Relaxed crystal structures

MnNiGe (P-62m), relaxed in PBE:
{"group": "P-62m", "cell": {"a": 6.177, "c": 3.592}, "sites": [["Mn", "3g", 0.5852, 0, 0.5], ["Ni", "3f", 0.2519, 0, 0], ["Ge", "2c", "1/3", "2/3", 0], ["Ge", "1b", 0, 0, 0.5]]}

MnNiBe (I4mm), relaxed in r2SCAN:
{"group": "I4mm", "cell": {"a": 2.682, "c": 8.821}, "sites": [["Mn", "2a", 0, 0, 0], ["Ni", "2a", 0, 0, 0.6889], ["Be", "2a", 0, 0, 0.3175]]}

MnNiBe (P63/mmc), relaxed in r2SCAN:
{"group": "P6_3/mmc", "cell": {"a": 3.912, "c": 4.742}, "sites": [["Mn", "2a", 0, 0, 0], ["Ni", "2d", "1/3", "2/3", 0.75], ["Be", "2c", "1/3", "2/3", 0.25]]}

MnBeGe (P63/mmc), relaxed in r2SCAN:
{"group": "P6_3/mmc", "cell": {"a": 3.859, "c": 5.979}, "sites": [["Mn", "2a", 0, 0, 0], ["Ge", "2d", "1/3", "2/3", 0.75], ["Be", "2c", "1/3", "2/3", 0.25]]}

MnPtBe (P-62m), relaxed in r2SCAN:
{"group": "P-62m", "cell": {"a": 6.287, "c": 3.357}, "sites": [["Mn", "3g", 0.5979, 0, 0.5], ["Pt", "3f", 0.2634, 0, 0], ["Be", "2c", "1/3", "2/3", 0], ["Be", "1b", 0, 0, 0.5]]}

MnNiGa (P-62m), relaxed in r2SCAN:
{"group": "P-62m", "cell": {"a": 6.312, "c": 3.48}, "sites": [["Mn", "3g", 0.5877, 0, 0.5], ["Ni", "3f", 0.2507, 0, 0], ["Ga", "2c", "1/3", "2/3", 0], ["Ga", "1b", 0, 0, 0.5]]}

MnNiGe (R3m), relaxed in r2SCAN:
{"group": "R3m", "cell": {"a": 3.956, "c": 27.652}, "sites": [["Mn", "3a", 0, 0, 0.6977], ["Mn", "3a", 0, 0, 0.4878], ["Mn", "3a", 0, 0, 0.5955], ["Ni", "3a", 0, 0, -0.0025], ["Ni", "3a", 0, 0, 0.7835], ["Ni", "3a", 0, 0, 0.2193], ["Ge", "3a", 0, 0, 0.0877], ["Ge", "3a", 0, 0, 0.8694], ["Ge", "3a", 0, 0, 0.309]]}
